Relaxed structures: amorphous SiO2/HfO2 with an oxide layer of 75% Sc and 25% Te

Each slab has the added oxide between SiO2 below and HfO2 above. Learned potentials melted, quenched and relaxed it. DFT then relaxed only its middle, for up to 12 steps.

A slab (Hf24O109Sc6Si24Te2), relaxed in r2SCAN:
165
Lattice="10.5 0 0 0 10.5 0 0 0 29" pbc="T T F"
O 3.967 4.629 5.104
O 3.258 1.998 5.339
O 1.226 3.705 5.395
O 4.621 7.228 5.437
Si 2.859 3.557 5.699
O 6.643 5.344 5.767
Si 5.016 5.669 5.851
O 9.304 4.615 6.147
O 6.356 9.007 6.101
O 9.648 1.973 6.167
O 8.404 7.239 6.205
O 3.869 9.921 6.156
O 8.76 9.915 6.328
Si 10.417 3.417 6.378
Si 4.815 8.59 6.371
Si 8.084 5.656 6.532
Si 3.644 0.997 6.586
Si 7.81 8.662 6.733
Si 8.967 0.831 7.116
O 5.014 1.647 7.175
O 2.965 3.715 7.31
O 4.716 5.544 7.429
O 2.458 1.23 7.728
O 7.546 1.38 7.674
O 0.539 3.223 7.896
O 4.599 8.04 7.9
O 2.336 6.853 8.084
O 8.011 5.58 8.16
Si 6.07 1.26 8.322
Si 2.073 2.758 8.262
Si 3.93 6.607 8.326
O 9.85 0.458 8.411
O 7.625 8.585 8.366
O 5.637 10.237 8.69
O 10.43 6.488 8.884
O 0.984 8.976 8.976
Si 1.265 7.395 9.182
Si 9.065 5.718 9.383
Si 6.737 9.364 9.488
Si 0.147 10.179 9.548
O 5.898 2.166 9.654
O 2.389 3.185 9.759
O 4.156 6.157 9.855
O 9.218 4.215 10.096
O 0.976 0.835 10.321
O 7.568 10.478 10.351
O 6.021 8.361 10.551
O 8.197 6.227 10.729
O 1.921 7.222 10.667
O 9.794 9.377 10.679
Si 5.742 2.658 11.184
Si 3.27 6.449 11.193
Si 2.659 3.435 11.325
O 6.708 3.968 11.321
Si 8.183 4.654 11.319
O 4.186 2.929 11.526
Si 8.663 10.154 11.527
O 2.678 5.009 11.756
Si 0.648 1.225 11.861
O 9.492 0.99 12.116
O 1.34 2.716 12.06
O 6.178 1.6 12.349
O 4.244 7.194 12.252
Te 6.143 8.089 12.423
O 7.92 9.173 12.555
O 1.367 0.184 12.816
O 8.808 4.526 12.771
O 5.388 9.698 13.078
Si 5.99 0.652 13.648
O 3.03 3.176 14.05
O 2.526 8.749 14.082
Si 1.435 9.893 14.253
Si 9.068 4.356 14.379
O 7.38 0.621 14.516
Te 4.366 4.69 14.488
O 9.83 2.919 14.613
Sc 1.302 4.044 14.607
O 10.356 9.422 14.609
O 10.234 5.508 14.742
O 2.736 5.646 14.842
O 5.016 1.054 14.889
Sc 9.392 0.695 15.156
O 7.733 4.601 15.205
O 1.661 0.585 15.33
O 5.164 6.383 15.331
Sc 3.383 7.691 15.503
Sc 3.181 1.865 15.657
Sc 10.236 7.457 15.656
O 4.623 3.69 16.065
O 8.321 7.539 16.117
Sc 6.908 6.073 16.25
O 1.659 3.205 16.289
O 1.534 8.101 16.338
O 4.715 9.081 16.333
Hf 6.404 0.445 16.534
O 8.402 10.344 16.625
O 6.723 2.139 17.458
O 3.805 1.578 17.584
O 9.976 2.177 17.809
O 9.948 4.757 17.834
O 6.687 4.655 17.852
O 3.284 7.16 17.91
O 10.169 7.637 17.925
O 6.566 7.233 17.958
Hf 8.235 8.642 18.036
Hf 4.942 3.345 18.183
Hf 1.106 3.576 18.165
O 3.083 4.221 18.245
Hf 4.921 8.513 18.248
O 6.46 9.827 18.218
Hf 8.347 3.392 18.305
Hf 1.625 8.582 18.28
O 1.228 0 18.652
O 3.465 9.572 19.088
O 9.11 9.856 19.267
Hf 3.092 0.985 19.426
Hf 10.065 0.959 19.48
Hf 3.179 5.851 19.52
Hf 10.036 6.151 19.453
O 1.242 5.036 19.631
Hf 6.638 5.963 19.581
O 4.958 4.82 19.687
O 1.42 2.247 19.805
O 8.382 4.883 19.757
O 8.304 7.421 19.848
O 4.672 2.191 19.872
O 8.496 2.263 19.909
O 1.379 7.494 19.928
O 4.91 7.338 19.977
O 3.12 1.012 21.6
O 6.617 1.014 21.599
O 10.116 1.012 21.596
O 3.12 6.262 21.599
O 6.613 6.263 21.6
O 10.118 6.261 21.596
O 3.121 3.539 21.791
O 6.615 3.54 21.793
O 10.12 3.537 21.791
O 3.121 8.789 21.792
O 6.616 8.79 21.79
O 10.118 8.789 21.791
Hf 1.37 2.423 22.079
Hf 4.868 2.422 22.083
Hf 8.367 2.423 22.08
Hf 1.368 7.674 22.077
Hf 4.869 7.672 22.081
Hf 8.367 7.674 22.08
Hf 3.12 5.009 23.182
Hf 6.617 5.008 23.184
Hf 10.119 5.009 23.179
Hf 3.121 10.258 23.183
Hf 6.619 10.259 23.182
Hf 10.119 10.261 23.18
O 1.365 6.303 23.549
O 1.365 1.054 23.553
O 4.872 1.053 23.558
O 8.37 1.053 23.555
O 1.371 3.861 23.606
O 4.867 3.858 23.614
O 8.368 3.859 23.606
O 4.868 6.302 23.556
O 8.37 6.3 23.55
O 1.371 9.113 23.604
O 4.869 9.11 23.609
O 8.367 9.111 23.606

A slab (Hf24O109Sc6Si24Te2), relaxed in r2SCAN:
165
Lattice="10.5 0 0 0 10.5 0 0 0 29" pbc="T T F"
O 2.502 4.258 5.028
O 5.231 5.897 5.25
O 10.445 3.09 5.446
Si 3.899 4.96 5.677
O 7.493 2.953 5.871
O 7.966 6.501 5.906
Si 1.437 3.488 6.041
O 4.702 3.563 6.005
Si 9.06 3.06 6.386
Si 6.396 6.218 6.394
O 0.376 6.528 6.419
O 3.147 6.063 6.65
O 2.119 2.193 6.705
Si 6.14 3.351 6.754
Si 9.309 6.097 6.789
O 9.16 4.525 7.031
O 5.918 7.503 7.249
O 6.425 4.864 7.331
Si 1.668 5.991 7.34
O 9.197 1.808 7.42
O 1.319 4.409 7.4
O 5.834 2.175 7.823
O 5.696 10.062 7.988
O 3.481 0.656 8.069
O 9.209 6.753 8.238
Si 2.323 1.757 8.257
Si 6.169 8.598 8.409
Si 5.029 0.92 8.488
O 7.749 8.847 8.6
O 0.892 1.212 8.779
O 1.892 6.64 8.82
Si 9.854 1.72 8.902
Si 8.681 7.731 9.347
O 2.895 2.737 9.43
O 8.954 0.681 9.691
O 9.945 3.066 9.813
O 5.543 8.254 9.877
O 9.824 8.657 9.979
O 4.994 1.286 10.087
Si 1.985 6.106 10.378
O 0.607 5.272 10.611
O 3.421 5.338 10.624
O 7.746 7.128 10.572
Si 3.666 2.022 10.687
Si 9.087 9.947 10.675
Si 10.198 4.004 11.129
Si 6.664 8.278 11.066
O 7.554 9.63 11.149
O 2.727 0.903 11.376
O 5.966 4.669 11.54
O 2.058 7.302 11.482
O 8.678 4.38 11.628
O 3.926 3.102 11.85
Si 4.348 4.687 11.811
O 9.923 10.199 11.991
O 0.554 3.44 12.391
Si 7.276 4.181 12.415
O 5.939 8.27 12.503
Si 2.761 0.26 12.847
O 7.111 2.609 12.881
Si 1.518 7.918 12.871
O 1.773 9.519 12.918
O 10.416 7.731 12.959
O 3.963 5.298 13.248
O 4.227 10.213 13.196
Te 9.365 9.292 13.641
O 7.248 5.138 13.723
Si 5.518 9.377 13.652
O 6.608 0.1 13.884
O 2.273 1.339 13.986
Sc 1.596 3.235 14.003
O 9.757 0.561 14.167
Si 6.714 1.726 14.196
O 2.269 7.396 14.244
O 5.235 2.349 14.621
Sc 4.146 6.491 14.79
O 5.181 8.327 14.864
Si 7.508 5.689 15.216
O 0.153 8.963 15.198
O 7.829 7.266 15.289
Sc 0.723 0.547 15.4
O 7.691 2.07 15.426
O 0.349 2.694 15.424
O 3.043 3.736 15.726
O 8.715 4.792 15.898
O 5.979 5.571 16.009
Te 4.081 2.171 16.118
Hf 1.542 8.092 16.259
Hf 9.166 2.681 16.512
O 3.077 6.606 16.488
Sc 6.551 8.241 16.534
O 2.32 9.995 16.611
O 6.118 10.226 16.663
O 9.781 0.612 16.758
O 0.572 6.551 17.12
O 5.23 2.779 17.505
Hf 2.216 5.275 17.742
Sc 9.393 5.611 17.768
O 7.467 6.529 17.896
O 0.463 4.165 18.023
O 4.888 8.363 18.048
O 7.781 3.915 18.063
Hf 6.061 5.004 18.087
O 0.634 9.023 18.16
O 7.806 9.014 18.182
O 2.363 2.096 18.307
O 4.032 4.692 18.411
O 9.403 2.074 18.533
Hf 5.906 10.23 18.571
Hf 9.39 10.419 18.589
Hf 2.272 10.481 18.606
O 4.246 0.738 19.173
O 7.461 0.82 19.319
O 2.385 6.613 19.254
Hf 4.042 2.809 19.47
O 9.486 6.573 19.541
O 0.646 0.7 19.55
Hf 0.669 2.751 19.582
Hf 7.828 2.734 19.731
O 5.85 6.315 19.736
Hf 4.231 7.54 19.732
Hf 7.723 7.618 19.682
Sc 0.637 7.746 19.747
O 5.942 3.568 20.004
O 2.614 9.077 20.1
O 2.391 3.728 20.226
O 5.971 8.929 20.242
O 9.388 9.056 20.223
O 9.485 3.745 20.305
O 0.707 2.554 21.844
O 4.204 2.554 21.844
O 7.706 2.557 21.843
O 0.708 7.805 21.846
O 4.205 7.805 21.847
O 7.709 7.806 21.846
O 0.712 5.082 22.041
O 4.211 5.081 22.04
O 7.712 5.083 22.038
O 0.711 10.331 22.04
O 4.21 10.331 22.04
O 7.711 10.332 22.037
Hf 2.461 3.966 22.33
Hf 5.961 3.968 22.328
Hf 9.461 3.968 22.328
Hf 2.46 9.217 22.332
Hf 5.96 9.219 22.329
Hf 9.46 9.218 22.33
Hf 0.711 1.304 23.428
Hf 4.211 1.304 23.428
Hf 7.711 1.304 23.427
Hf 0.713 6.553 23.43
Hf 4.213 6.551 23.43
Hf 7.712 6.553 23.43
O 2.457 2.596 23.803
O 5.958 2.598 23.799
O 9.458 2.598 23.799
O 2.458 7.846 23.805
O 5.958 7.847 23.802
O 9.46 7.848 23.803
O 2.461 0.155 23.854
O 5.962 0.156 23.853
O 9.46 0.156 23.854
O 2.463 5.405 23.855
O 5.963 5.406 23.854
O 9.462 5.406 23.854

A slab (Hf24O109Sc6Si24Te2), relaxed in r2SCAN:
165
Lattice="10.5 0 0 0 10.5 0 0 0 29" pbc="T T F"
O 4.016 4.548 5.353
O 9.2 5.596 5.425
O 5.059 8.904 5.434
O 1.372 5.433 5.472
O 3.246 7.139 5.533
O 6.581 5.103 5.559
O 7.426 7.683 5.598
O 5.934 2.507 5.717
O 7.062 10.428 5.671
O 8.515 2.015 5.82
O 2.529 9.743 5.811
Si 2.9 5.617 5.94
O 0.161 3.307 5.993
Si 5.436 4.038 6.025
Si 7.759 6.128 6.008
O 0.315 0.647 6.123
Si 0.003 4.905 6.146
Si 3.629 8.592 6.105
Si 6.535 8.962 6.1
Si 7.073 1.446 6.251
Si 9.963 1.967 6.523
Si 1.467 10.311 6.896
O 5.168 4.098 7.64
O 2.956 5.472 7.566
O 7.894 6.068 7.619
O 0.84 8.974 7.615
O 10.377 5.223 7.745
O 3.792 8.636 7.74
O 6.391 8.9 7.739
O 7.075 1.338 7.869
O 2.117 0.875 7.97
O 9.82 1.981 8.143
O 5.305 6.587 8.099
O 4.625 1.343 8.449
Si 4.356 5.309 8.364
Si 5.158 8.145 8.482
Si 9.157 5.873 8.598
Si 10.386 8.782 8.947
O 9.289 10.022 9.02
Si 6.079 1.77 9.081
O 9.603 7.36 9.07
Si 3.227 0.907 9.201
Si 9.581 1.085 9.439
O 6.498 3.268 9.564
O 8.65 4.822 9.72
O 4.082 5.061 9.903
O 5.335 8.303 10.081
O 3.613 10.099 10.11
O 0.945 8.806 10.159
O 0.39 0.916 10.308
O 8.65 2.089 10.308
O 2.671 1.828 10.446
Si 7.895 3.529 10.352
O 6.227 0.961 10.498
Si 4.518 9.233 11.13
Si 1.462 1.276 11.422
O 1.988 4.468 11.448
Si 3.562 4.694 11.373
Si 0.739 8.935 11.755
O 4.401 3.426 11.91
O 7.652 3.834 11.934
O 9.771 5.226 12.042
Si 6.43 0.787 12.101
O 3.621 8.36 12.124
O 9.71 9.318 12.103
O 1.691 10.314 12.225
O 5.511 9.943 12.267
O 4.014 5.832 12.411
O 0.759 2.176 12.549
O 1.148 7.582 12.467
O 7.927 0.766 12.678
Te 8.112 5.832 12.665
Hf 0.664 4.148 12.869
O 5.862 1.891 13.218
Si 3.939 7.197 13.219
Si 4.442 2.743 13.371
O 3.203 1.748 13.524
O 5.443 7.427 13.822
Hf 9.158 9.969 13.906
Sc 8.041 2.594 13.951
O 9.225 6.722 14.044
O 7.534 4.795 14.189
O 1.444 5.181 14.294
Sc 0.928 7.325 14.378
Hf 2.213 0.264 14.481
O 2.97 7.192 14.507
O 9.813 3.667 14.599
O 4.511 3.824 14.604
O 0.574 9.391 14.573
O 7.503 9.371 14.718
O 9.329 1.198 14.817
Hf 5.619 9.002 14.961
O 3.921 10.011 15.039
Sc 2.999 5.045 15.534
Hf 9.193 5.372 15.679
O 7.279 2.759 15.776
Sc 6.056 4.737 15.808
O 1.494 1.365 15.885
Sc 10.299 2.19 16.225
O 0.117 6.617 16.235
O 4.557 5.998 16.403
O 7.504 6.16 16.386
O 5.801 8.509 16.854
O 2.233 4.207 17.102
O 9.254 3.914 17.296
O 2.354 7.915 17.455
O 9.303 8.881 17.481
O 5.958 3.865 17.597
Hf 7.508 2.572 17.76
Hf 4.234 7.421 17.839
Hf 7.531 7.681 17.842
O 9.179 1.281 17.928
Hf 0.491 7.569 18.039
O 6.42 0.864 18.52
O 9.002 6.518 18.586
O 6.1 6.745 18.788
Hf 2.358 4.457 19.041
O 0.853 5.912 19.075
O 3.726 5.973 19.094
Hf 9.29 10.07 19.076
Hf 9.578 4.734 19.191
Sc 5.521 4.89 19.244
O 4.457 9.124 19.322
Te 4.961 0.41 19.576
O 0.61 3.452 19.64
O 7.725 3.656 19.559
O 0.397 8.962 19.567
O 7.686 8.979 19.571
O 4.052 3.45 19.673
O 2.343 4.847 21.275
O 5.845 4.848 21.274
O 9.343 4.847 21.273
O 2.342 10.099 21.287
O 5.845 10.098 21.284
O 9.341 10.099 21.289
O 2.343 2.318 21.474
O 5.841 2.32 21.475
O 9.341 2.32 21.475
O 2.343 7.573 21.479
O 5.842 7.572 21.478
O 9.343 7.572 21.479
Hf 0.593 3.433 21.756
Hf 4.092 3.433 21.758
Hf 7.591 3.434 21.756
Hf 0.593 8.687 21.771
Hf 4.093 8.685 21.769
Hf 7.593 8.686 21.77
Hf 2.342 0.85 22.869
Hf 5.842 0.848 22.868
Hf 9.341 0.852 22.87
Hf 2.342 6.095 22.861
Hf 5.842 6.095 22.861
Hf 9.342 6.094 22.861
O 0.592 4.799 23.231
O 4.093 4.799 23.231
O 7.595 4.8 23.231
O 0.593 10.053 23.246
O 4.096 10.051 23.243
O 7.59 10.053 23.245
O 0.592 1.995 23.286
O 4.091 1.993 23.289
O 7.59 1.995 23.287
O 0.592 7.239 23.29
O 4.091 7.239 23.291
O 7.59 7.24 23.29

A slab (Hf24O109Sc6Si24Te2), relaxed in r2SCAN:
165
Lattice="10.5 0 0 0 10.5 0 0 0 29" pbc="T T F"
O 6.726 3.791 5.115
O 4.233 2.712 5.185
O 1.91 1.123 5.574
O 9.252 4.657 5.611
Si 5.255 3.833 5.8
O 4.84 5.424 5.778
O 0.233 6.815 5.928
O 0.331 9.541 5.95
Si 3.357 1.663 6.101
Si 7.985 3.82 6.143
O 4.16 0.255 6.329
O 8.543 8.26 6.403
O 8.288 2.269 6.461
Si 10.364 5.351 6.566
Si 10.164 8.204 6.563
Si 1.011 0.326 6.676
O 1.026 4.237 6.709
O 6.202 9.382 6.802
O 4.175 7.852 6.935
Si 4.406 6.244 7.144
Si 4.647 9.438 7.182
O 10.489 1.35 7.381
O 2.946 2.609 7.382
O 5.408 3.419 7.396
O 7.623 4.59 7.533
O 3.037 5.492 7.535
Si 7.622 9.087 7.456
Si 8.918 1.454 7.699
Si 2.288 4.052 7.71
O 8.337 10.475 7.793
O 1.908 10.267 7.9
O 9.9 5.67 8.098
O 10.433 8.205 8.177
Si 6.268 4.406 8.386
O 5.475 5.844 8.353
O 4.267 9.809 8.723
O 7.386 8.302 8.841
O 8.599 2.178 9.097
Si 10.288 6.881 9.104
Si 2.84 10.42 9.212
O 1.829 3.745 9.266
O 1.27 6.724 9.748
O 2.983 1.412 9.8
O 6.46 3.659 9.789
Si 7.865 2.967 10.301
Si 2.097 2.623 10.442
O 9.352 6.876 10.412
Si 7.216 8.359 10.438
O 2.227 9.514 10.376
O 8.617 4.297 10.874
O 7.066 6.702 10.883
O 8.257 9.52 10.931
O 0.708 1.912 11.077
O 5.786 8.762 11.097
Si 8.474 5.857 11.344
Si 1.683 6.544 11.311
O 7.591 1.781 11.356
O 3.26 6.216 11.407
O 2.774 3.284 11.728
Sc 5.055 6.811 11.757
Si 8.032 0.311 11.935
O 0.725 5.454 12.007
Si 2.317 9.271 11.966
O 1.482 7.915 12.213
O 3.859 9.089 12.42
Si 0.484 1.178 12.543
O 9.478 0.562 12.63
O 6.778 10.354 12.847
O 1.57 10.472 12.774
O 8.503 5.976 12.93
Si 5.495 9.272 12.902
O 5.577 5.342 12.982
Sc 1.509 4.064 13.058
O 5.975 7.769 13.403
O 0.76 2.287 13.704
O 4.875 1.979 13.921
Te 4.629 3.957 14.072
Sc 7.091 6.101 14.241
O 4.993 9.863 14.399
O 6.441 3.929 14.743
Si 4.557 0.789 14.96
O 1.511 4.528 15.049
O 2.998 0.793 15.435
O 7.741 7.422 15.665
O 8.458 1.29 15.829
Sc 1.453 2.533 15.816
O 4.128 4.493 15.836
O 0.509 8.022 15.871
Te 7.194 9.196 15.95
O 0.556 0.766 15.997
Sc 1.723 6.386 15.97
O 3.091 7.971 15.993
Hf 1.811 9.579 16.121
Hf 7.168 2.656 16.238
O 5.455 1.039 16.307
O 8.341 4.223 16.472
O 5.825 8.854 17.155
O 8.534 9.517 17.334
Hf 9.629 0.868 17.453
O 2.884 2.669 17.54
O 0.197 2.879 17.551
O 0.36 6.029 17.613
O 5.612 3.025 17.693
O 2.885 6.135 17.682
O 5.437 6.092 17.678
Sc 9.825 7.904 17.708
O 0.59 9.648 17.807
O 3.231 9.838 17.765
Hf 4.118 4.488 17.924
Hf 4.215 7.822 17.884
Hf 4.183 1.143 18.037
Hf 9.309 4.701 18.101
O 8.061 2.026 18.217
O 8.386 6.614 18.359
Hf 1.418 2.71 19.269
Hf 1.552 6.189 19.345
Hf 6.633 6.211 19.299
Hf 6.676 2.791 19.407
O 2.643 4.391 19.431
O 2.705 7.94 19.389
Hf 1.719 9.736 19.437
O 2.663 1.058 19.519
O 7.853 4.441 19.464
O 0.073 1 19.594
O 5.348 1.18 19.627
O 5.322 4.485 19.743
O 5.349 7.747 19.684
O 0.16 7.876 19.676
O 0.118 4.447 19.755
O 1.255 2.706 21.41
O 6.505 2.709 21.41
O 1.253 6.197 21.412
O 6.504 6.199 21.412
O 1.251 9.697 21.408
O 6.501 9.702 21.406
O 3.978 2.699 21.61
O 9.226 2.7 21.604
O 3.975 6.197 21.611
O 9.225 6.199 21.608
O 3.973 9.695 21.604
O 9.224 9.701 21.598
Hf 5.087 0.947 21.892
Hf 10.339 0.95 21.89
Hf 5.092 4.449 21.898
Hf 10.342 4.45 21.894
Hf 5.087 7.947 21.894
Hf 10.338 7.949 21.891
Hf 2.503 2.696 22.997
Hf 7.753 2.699 22.994
Hf 2.501 6.194 22.999
Hf 7.753 6.199 22.997
Hf 2.5 9.693 22.995
Hf 7.752 9.699 22.99
O 3.645 0.941 23.417
O 8.897 0.947 23.415
O 1.205 0.951 23.364
O 6.456 0.953 23.363
O 1.208 4.449 23.372
O 3.651 4.445 23.424
O 8.901 4.448 23.418
O 6.459 4.452 23.373
O 1.204 7.946 23.367
O 3.646 7.947 23.422
O 6.457 7.954 23.365
O 8.898 7.952 23.416

A slab (Hf24O109Sc6Si24Te2), relaxed in r2SCAN:
165
Lattice="10.5 0 0 0 10.5 0 0 0 30" pbc="T T F"
O 2.177 1.953 5.382
O 4.917 3.121 5.644
O 10.025 1.533 5.8
O 7.594 2.522 5.896
O 1.139 9.95 5.902
O 7.888 10.375 6.029
Si 1.027 1.058 6.16
Si 3.613 2.255 6.155
O 4.228 0.771 6.329
Si 8.544 1.323 6.444
O 7.317 7.693 6.426
Si 6.32 3.353 6.481
O 6.665 4.953 6.488
O 0.892 7.412 6.64
O 9.104 5.886 6.761
O 3.289 8.769 6.78
Si 1.653 8.799 6.949
O 0.946 4.78 6.982
Si 7.343 9.203 7.029
Si 7.544 6.204 7.068
Si 0.102 6.146 7.29
Si 4.272 9.977 7.298
O 5.803 9.532 7.42
O 3.107 3.1 7.455
O 1.308 1.248 7.765
O 6.145 2.661 7.959
Si 2.081 4.221 7.99
O 8.712 1.345 8.089
O 3.034 5.487 8.345
O 8.376 9.32 8.309
O 1.35 9.315 8.49
O 7.179 6.339 8.647
O 3.615 0.023 8.683
Si 2.012 0.276 8.877
O 10.498 6.438 8.87
Si 8.544 0.18 9.213
O 4.67 7.228 9.181
O 1.364 3.695 9.307
Si 6.13 2.923 9.565
Si 3.298 6.478 9.592
Si 6.176 6.991 9.736
O 5.314 4.283 9.85
O 7.659 3.092 10.026
O 2.065 7.432 10.02
O 7.255 0.386 10.145
O 6.671 8.437 10.144
Si 0.575 6.831 10.308
O 9.698 10.345 10.338
O 1.795 0.818 10.381
O 5.299 1.893 10.532
Si 0.941 3.94 10.833
O 10.082 3.105 11.023
O 3.531 5.673 10.975
O 9.995 7.798 10.979
Si 6.883 9.652 11.125
O 0.774 5.492 11.197
O 6.08 6.252 11.208
Si 8.552 3.552 11.304
Si 4.968 5.021 11.258
O 8.457 5.115 11.529
Si 9.708 9.27 11.607
O 2.099 3.189 11.706
Si 1.985 1.544 11.819
O 5.582 10.139 11.938
Si 5.089 1.192 11.961
O 8.104 9.214 12.113
O 3.513 1.232 12.355
O 8.053 2.641 12.56
O 4.983 4.268 12.631
O 0.111 9.382 12.882
Sc 7.955 6.304 12.954
O 1.067 1.286 13.056
O 5.617 1.889 13.33
Sc 3.748 3.071 13.847
O 7.078 4.775 13.969
O 9.48 6.105 14.084
O 6.227 7.301 14.113
Te 7.21 2.903 14.279
O 3.279 4.977 14.301
Sc 0.754 10.426 14.449
Sc 5.176 5.517 14.71
Te 6.04 9.043 14.905
O 9.153 3.615 15.304
O 2.497 2.854 15.4
O 5.464 3.49 15.383
Si 9.519 5.246 15.447
O 9.638 0.468 15.538
O 2.438 0.257 15.601
O 4.542 8.705 15.9
Hf 2.451 4.732 16.149
O 0.52 5.233 16.076
O 0.661 8.796 16.056
O 7.504 8.908 16.09
O 8.325 5.847 16.388
O 4.119 6.016 16.382
Sc 9.455 2.09 16.643
Sc 2.611 9.065 16.73
Hf 9.39 9.253 16.771
Hf 2.811 1.657 17.067
O 4.69 1.155 17.206
O 7.606 1.969 17.445
O 3.782 3.598 17.532
O 0.706 2.523 17.579
Hf 5.688 2.811 17.603
O 2.134 0.029 18.189
O 9.554 0.18 18.223
O 6.107 4.773 18.243
O 9.149 7.782 18.204
O 2.168 5.231 18.272
Hf 7.787 5.996 18.269
O 2.981 7.748 18.254
Hf 4.279 5.876 18.364
O 5.948 7.279 18.448
O 9.339 4.81 18.727
Hf 0.682 4.149 18.963
Hf 0.734 0.878 19.416
Hf 7.83 1.104 19.377
O 6.136 2.248 19.566
O 2.079 2.467 19.598
O 9.557 2.217 19.731
O 7.477 9.659 19.838
Hf 9.739 7.976 20.094
Hf 2.669 8.289 20.112
Hf 6.018 8.303 20.132
O 0.749 9.35 20.133
O 0.658 6.616 20.27
O 4.103 6.622 20.308
O 7.828 6.77 20.303
O 4.314 9.295 20.297
O 0.683 4.038 21.072
O 4.234 4.069 21.073
O 7.708 4.001 21.226
O 0.748 1.376 21.442
O 7.766 1.477 21.438
O 4.194 1.61 21.509
Hf 2.587 2.922 21.581
Hf 5.898 2.963 21.576
Hf 9.402 3.011 21.695
O 2.455 7.423 22.039
O 5.957 7.422 22.033
O 9.469 7.418 22.038
Hf 0.727 5.885 22.237
Hf 4.227 5.888 22.236
Hf 7.732 5.886 22.235
O 2.476 4.899 22.734
O 5.977 4.902 22.733
O 9.475 4.895 22.743
O 2.46 9.993 22.715
O 5.965 9.994 22.704
O 9.46 9.989 22.718
Hf 0.706 0.591 23.263
Hf 4.207 0.594 23.253
Hf 7.708 0.593 23.264
O 2.466 1.929 23.418
O 5.964 1.929 23.42
O 9.467 1.925 23.436
Hf 2.463 8.325 23.844
Hf 5.963 8.33 23.839
Hf 9.466 8.322 23.846
O 0.717 7.071 23.983
O 4.216 7.074 23.977
O 7.717 7.077 23.974
O 0.712 9.511 24.564
O 4.219 9.516 24.556
O 7.706 9.514 24.564
